Relaxed crystal structures

MgHf5N5 (C2/m), relaxed in r2SCAN:
{"group": "C2/m", "cell": {"a": 10.109, "b": 4.47, "c": 6.379, "beta": 108.8}, "sites": [["Mg", "2a", 0, 0, 0], ["Hf", "2c", 0, 0, 0.5], ["Hf", "4i", 0.3304, 0, 0.162], ["Hf", "4i", 0.3331, 0, 0.6733], ["N", "2b", 0, 0.5, 0], ["N", "4i", 0.1665, 0, 0.3304], ["N", "4i", 0.1683, 0, 0.8364]]}

Ti6N5 (C2/m), relaxed in r2SCAN:
{"group": "C2/m", "cell": {"a": 9.437, "b": 4.239, "c": 5.965, "beta": 108.7}, "sites": [["Ti", "2a", 0, 0, 0], ["Ti", "2c", 0, 0, 0.5], ["Ti", "4i", 0.3254, 0, 0.6696], ["Ti", "4i", 0.3281, 0, 0.1585], ["N", "2b", 0, 0.5, 0], ["N", "4i", 0.166, 0, 0.8331], ["N", "4i", 0.1658, 0, 0.3346]]}

Hf5ZrN5 (C2/m), relaxed in r2SCANh:
{"group": "C2/m", "cell": {"a": 10.092, "b": 4.575, "c": 6.365, "beta": 108.66}, "sites": [["Hf", "2a", 0, 0, 0], ["Hf", "4i", 0.3307, 0, 0.1681], ["Hf", "4i", 0.3314, 0, 0.6647], ["Zr", "2c", 0, 0, 0.5], ["N", "2d", 0, 0.5, 0.5], ["N", "4i", 0.1684, 0, 0.8354], ["N", "4i", 0.1709, 0, 0.3354]]}

HfZr5N5 (C2/m), relaxed in r2SCANh:
{"group": "C2/m", "cell": {"a": 10.225, "b": 4.598, "c": 6.425, "beta": 108.62}, "sites": [["Hf", "2a", 0, 0, 0], ["Zr", "2c", 0, 0, 0.5], ["Zr", "4i", 0.3262, 0, 0.6678], ["Zr", "4i", 0.3297, 0, 0.1632], ["N", "2b", 0, 0.5, 0], ["N", "4i", 0.1621, 0, 0.3265], ["N", "4i", 0.1638, 0, 0.8374]]}
